Relaxed crystal structures

BaBeF4 (I41/a), relaxed in r2SCAN0:
{"group": "I4_1/a", "origin": 2, "cell": {"a": 5.089, "c": 12.801}, "sites": [["Ba", "4b", 0, 0.25, 0.625], ["Be", "4a", 0, 0.25, 0.125], ["F", "16f", 0.0647, 0.0074, 0.1924]]}
